Relaxed surfaces of GaFe5Mn2N8 (Cmm2)

Miller indices refer to the conventional cell with roughly a = 6.3 Å, b = 6.3 Å, c = 9.0 Å. A slab's termination, or an adsorbate's site, needn't be the most stable one. Unless it was free, the lattice is the bulk crystal's, which may come from another functional.

A (011) slab (25 Fe, 5 Ga, 10 Mn and 40 N atoms, net moment 12.4 μB), relaxed in r2SCAN with the first 23 atoms held:
80
Lattice="6.299 0 0 0 10.9127 0 0 0 25.2229" pbc="T T F"
Fe 1.575 0.946 10.385
Fe 4.724 0.946 10.385
N 1.582 0.949 12.302
N 4.718 0.949 12.302
N 0 3.699 12.324
N 3.15 3.705 12.316
N 1.57 6.374 12.28
N 4.729 6.374 12.28
N 0 9.123 12.272
N 3.15 9.101 12.303
Fe 0 1.857 12.94
Fe 3.15 1.863 12.944
Mn 1.575 4.548 12.913
Mn 4.724 4.548 12.913
Ga 0 7.302 12.932
Fe 3.15 7.309 12.937
Fe 1.575 10.057 12.951
Fe 4.724 10.057 12.951
N 1.579 4.572 14.846
N 4.72 4.572 14.846
N 3.15 7.322 14.838
N 0 1.903 14.882
N 3.15 1.897 14.89
N 0 1.88 7.348
N 3.15 1.786 7.402
N 1.559 4.508 7.377
N 4.74 4.508 7.377
N 0 7.425 7.436
N 3.15 7.408 7.387
N 1.592 9.859 7.379
N 4.707 9.859 7.379
Fe 1.593 2.758 7.798
Fe 4.706 2.758 7.798
Fe 0 5.485 7.794
Fe 3.15 5.461 7.776
Ga 0 10.896 7.754
Fe 3.15 10.902 7.823
Mn 1.582 8.194 7.852
Mn 4.717 8.194 7.852
N 3.15 0.014 9.746
N 1.569 2.726 9.721
N 4.73 2.726 9.721
N 1.59 8.162 9.721
N 4.709 8.162 9.721
N 0 5.514 9.772
N 3.15 5.501 9.773
N 0 10.902 9.769
Fe 0 3.655 10.368
Fe 3.15 3.66 10.366
Mn 1.573 6.329 10.351
Mn 4.726 6.329 10.351
Fe 0 9.118 10.376
Ga 3.15 9.113 10.373
N 0 7.313 14.854
N 1.565 10.063 14.867
N 4.734 10.063 14.867
Fe 0 0.041 15.543
Fe 3.15 0.026 15.526
Mn 1.582 2.76 15.466
Mn 4.717 2.76 15.466
Fe 0 5.539 15.496
Fe 1.578 8.24 15.533
Fe 4.721 8.24 15.533
Ga 3.15 5.51 15.584
N 3.15 0.104 17.51
N 0 0.205 17.545
N 1.619 2.912 17.5
N 4.68 2.912 17.5
N 0 5.618 17.462
N 1.549 8.267 17.487
N 4.75 8.267 17.487
Ga 0 3.782 17.735
Fe 3.15 4.031 17.786
Fe 3.15 9.177 17.773
Fe 0 9.263 17.772
Fe 1.696 6.436 17.889
Fe 4.603 6.436 17.889
Mn 1.61 1.034 17.999
Mn 4.689 1.034 17.999
N 3.15 5.584 18.673

A (101) slab (25 Fe, 5 Ga, 10 Mn and 40 N atoms, net moment 11.4 μB), relaxed in r2SCAN with the first 20 atoms held:
80
Lattice="6.2707 0 0 0 10.929 0 0 0 25.2664" pbc="T T F"
N 1.549 2.716 10.373
N 4.722 2.716 10.373
Fe 3.135 0 12.311
Fe 1.568 2.752 12.325
Fe 4.703 2.752 12.325
Fe 0 5.469 12.314
Fe 3.135 5.475 12.319
Mn 1.568 8.163 12.288
Mn 4.703 8.163 12.288
Ga 0 10.922 12.306
N 1.587 0.901 12.947
N 4.684 0.901 12.947
N 0 9.09 12.936
N 3.135 9.085 12.943
N 0 3.65 12.967
N 3.135 3.658 12.956
N 1.563 6.411 12.979
N 4.708 6.411 12.979
Mn 1.568 6.348 14.861
Mn 4.703 6.348 14.861
Mn 1.688 0.827 7.223
Mn 4.583 0.827 7.223
Fe 3.135 3.746 7.318
Ga 0 3.498 7.38
Fe 1.647 6.315 7.449
Fe 4.624 6.315 7.449
Fe 0 8.871 7.466
Fe 3.135 9.168 7.505
N 0 1.667 7.654
N 3.135 1.941 7.75
N 1.506 4.483 7.714
N 4.764 4.483 7.714
N 1.471 9.984 7.669
N 4.799 9.984 7.669
N 0 7.075 7.813
N 3.135 7.349 7.814
Fe 0 1.793 9.73
Ga 3.135 1.833 9.746
Fe 1.564 4.594 9.743
Fe 4.707 4.594 9.743
Mn 1.558 9.963 9.667
Mn 4.713 9.963 9.667
Fe 0 7.289 9.785
Fe 3.135 7.302 9.803
N 3.135 10.913 10.324
N 0 5.457 10.403
N 3.135 5.461 10.393
N 1.565 8.216 10.441
N 4.706 8.216 10.441
N 0 10.912 10.36
Fe 1.567 0.934 14.907
Fe 4.704 0.934 14.907
Fe 0 3.661 14.884
Fe 3.135 3.65 14.881
Fe 0 9.086 14.895
Ga 3.135 9.11 14.903
N 0 1.859 15.494
N 3.135 1.85 15.514
N 0 7.25 15.501
N 3.135 7.26 15.486
N 1.548 10.029 15.518
N 4.722 10.029 15.518
N 1.574 4.583 15.588
N 4.697 4.583 15.588
Mn 1.57 4.557 17.424
Mn 4.701 4.557 17.424
Fe 0 1.875 17.453
Fe 3.135 1.853 17.471
Ga 0 7.333 17.504
Fe 3.135 7.311 17.466
Fe 1.559 10.055 17.489
Fe 4.712 10.055 17.489
N 0 0.074 17.869
N 3.135 0.057 17.89
N 1.564 2.934 17.916
N 4.707 2.934 17.916
N 3.135 5.327 17.861
N 0 5.359 17.89
N 1.609 8.296 17.896
N 4.662 8.296 17.896

A (021) slab (20 Fe, 4 Ga, 8 Mn and 32 N atoms, net moment 9.1 μB), relaxed in r2SCAN with the first 24 atoms held:
64
Lattice="6.299 0 0 -3.1495 9.4655 0 0 0 25.734" pbc="T T F"
N 1.582 4.21 10.832
N 4.718 4.21 10.832
Fe 0 5.257 11.2
Fe 3.15 5.264 11.203
N 0 1.566 11.546
N 3.15 1.553 11.581
Fe 1.575 2.649 11.946
Fe 4.724 2.649 11.946
N -1.579 8.387 12.299
N 1.579 8.387 12.299
Fe 3.15 0 12.677
Ga 3.15 9.457 12.675
N 0 5.827 13.057
N 3.15 5.824 13.066
Mn -1.575 6.801 13.403
Mn 1.575 6.801 13.403
N 1.568 3.171 13.791
N 4.731 3.171 13.791
Fe 0 4.225 14.161
Fe 3.15 4.218 14.158
N 0 0.515 14.54
N 3.15 0.527 14.504
Fe 1.575 1.61 14.904
Fe 4.724 1.61 14.904
N 0 7.911 7.211
N 3.15 7.907 7.205
Mn -1.579 8.664 7.652
Mn 1.579 8.664 7.652
N -1.594 5.207 8.075
N 1.594 5.207 8.075
Fe 0 6.228 8.225
Fe 3.15 6.255 8.237
N 3.15 2.767 8.739
N 0 2.668 8.797
Fe 1.549 3.702 8.983
Fe 4.75 3.702 8.983
N -1.556 9.431 9.376
N 1.556 9.431 9.376
Fe 0 1.078 9.687
Ga 3.15 1.098 9.685
N 0 6.859 10.122
N 3.15 6.875 10.105
Mn -1.574 7.826 10.474
Mn 1.574 7.826 10.474
N -1.579 7.383 15.228
N 1.579 7.383 15.228
Ga 0 8.467 15.708
Fe 3.15 8.486 15.663
N 0 4.929 16.029
N 3.15 4.867 16.049
Mn -1.584 5.846 16.345
Mn 1.584 5.846 16.345
N 1.543 2.165 16.786
N 4.756 2.165 16.786
Fe 3.15 3.118 16.787
Fe 0 3.199 16.776
N 3.15 9.104 17.565
Fe 1.705 0.527 17.686
Fe 4.594 0.527 17.686
N -1.499 6.511 18.022
N 1.499 6.511 18.022
Fe 0 7.627 18.122
Ga 3.15 7.323 18.226
N 0 9.333 18.638

A (203) slab (25 Fe, 5 Ga, 10 Mn and 40 N atoms, net moment 8.4 μB), relaxed in r2SCAN with the first 32 atoms held:
80
Lattice="6.2707 0 0 3.1353 13.0016 0 0 0 25.3579" pbc="T T F"
N 3.135 1.159 10.675
N 6.271 1.169 10.666
Mn 1.568 5.717 10.902
Mn 4.703 5.717 10.902
N 1.572 3.863 11.233
N 4.698 3.863 11.233
Ga 3.135 8.418 11.467
Fe 6.271 8.424 11.473
N 3.135 6.498 11.721
N 6.271 6.491 11.727
Fe 4.703 11.118 12.031
Fe 7.838 11.118 12.031
N 4.722 9.181 12.274
N 7.819 9.181 12.274
Fe 3.135 0.787 12.564
Fe 6.271 0.782 12.559
N 3.135 11.872 12.839
N 6.271 11.882 12.829
Mn 1.568 3.429 13.066
Mn 4.703 3.429 13.066
N 1.563 1.574 13.397
N 4.708 1.574 13.397
Fe 3.135 6.135 13.636
Ga 6.271 6.129 13.63
N 3.135 4.202 13.891
N 6.271 4.209 13.885
Fe 4.703 8.83 14.195
Fe 7.838 8.83 14.195
N 4.684 6.892 14.438
N 7.857 6.892 14.438
Fe 3.135 11.5 14.728
Fe 6.271 11.495 14.722
Ga 3.135 12.248 7.553
Fe 6.271 12.989 7.568
N 1.431 0.518 7.838
N 4.839 0.518 7.838
Fe 1.574 2.386 7.952
Fe 4.697 2.386 7.952
N 3.135 3.298 8.409
N 6.271 3.301 8.399
Fe 3.135 5.145 8.543
Fe 6.271 5.169 8.578
Mn 4.78 8 8.893
Mn 7.761 8 8.893
N 1.588 6.114 8.96
N 4.683 6.114 8.96
Ga 6.271 10.954 9.217
N 3.135 8.77 9.521
N 6.271 9.034 9.468
Fe 3.135 10.683 9.526
Fe 1.561 0.469 9.855
Fe 4.71 0.469 9.855
N 4.654 11.526 10.147
N 7.887 11.526 10.147
Fe 3.135 3.08 10.398
Fe 6.271 3.088 10.396
N 3.135 9.62 14.924
N 6.271 9.615 14.939
Mn 1.567 1.187 15.222
Mn 4.703 1.187 15.222
N 4.709 12.365 15.568
N 7.832 12.365 15.568
N 3.135 1.893 15.827
N 6.271 1.859 15.797
Fe 6.271 3.844 15.804
Ga 3.135 3.894 15.854
N 1.518 4.726 16.432
N 4.752 4.726 16.432
Fe 1.574 6.516 16.355
Fe 4.696 6.516 16.355
Fe 3.135 9.178 16.841
N 3.135 7.326 16.922
N 6.271 7.313 16.931
Fe 6.271 9.16 16.854
N 4.703 10.082 17.439
N 7.838 10.082 17.439
Mn 4.702 11.801 17.37
Mn 7.839 11.801 17.37
N 3.135 12.303 17.981
N 6.271 12.303 17.979
